Relaxed structures: ZnAt2

Superlattices of ZnAt2 and CdAt2 were built with (001) interfaces. Each has n planes of Zn and then n of Cd, and n was varied. Each stands free: its atoms and lattice relaxed, so the two kinds of layer share one in-plane lattice. The two pure crystals are given unstrained, in the same structure.

ZnAt2 (I-42d), relaxed in r2SCAN (our DFT code):
{"group": "I-42d", "cell": {"a": 6.526, "c": 11.791}, "sites": [["At", "8d", 0.2463, 0.75, 0.125], ["Zn", "4a", 0, 0, 0]]}

ZnAt2 (I-42d), relaxed in rev-vdW-DF2 (CP2K):
{"group": "I-42d", "cell": {"a": 6.384, "c": 12.042}, "sites": [["At", "8d", 0.237, 0.75, 0.625], ["Zn", "4a", 0, 0, 0]]}

ZnCdAt4 (I-4), 1 + 1 superlattice, relaxed in PBEsol (our DFT code):
{"group": "I-4", "cell": {"a": 6.392, "c": 12.071}, "sites": [["At", "8g", 0.231, 0.7324, 0.6213], ["Cd", "2c", 0, 0.5, 0.25], ["Zn", "2a", 0, 0, 0]]}

ZnCdAt4 (I-4), 1 + 1 superlattice, relaxed in rev-vdW-DF2 (CP2K):
{"group": "I-4", "cell": {"a": 6.497, "c": 12.306}, "sites": [["At", "8g", 0.2284, 0.7337, 0.621], ["Cd", "2c", 0, 0.5, 0.25], ["Zn", "2a", 0, 0, 0]]}

ZnCdAt4 (P2221), 2 + 2 superlattice, relaxed in PBEsol (our DFT code):
{"group": "P222_1", "cell": {"a": 6.381, "b": 12.148, "c": 6.36}, "sites": [["At", "2a", 0.2592, 0, 0.5], ["At", "2b", 0.219, 0.5, 0.5], ["At", "4e", 0.2372, 0.2381, 0.9811], ["Cd", "2d", 0.5, 0.3692, 0.25], ["Zn", "2c", 0, 0.1188, 0.25]]}

CdAt2 (I-42d), relaxed in r2SCAN (our DFT code):
{"group": "I-42d", "cell": {"a": 6.648, "c": 12.611}, "sites": [["At", "8d", 0.2309, 0.75, 0.625], ["Cd", "4a", 0, 0, 0]]}

CdAt2 (I-42d), relaxed in rev-vdW-DF2 (CP2K):
{"group": "I-42d", "cell": {"a": 6.565, "c": 12.619}, "sites": [["At", "8d", 0.2169, 0.75, 0.625], ["Cd", "4a", 0, 0, 0]]}
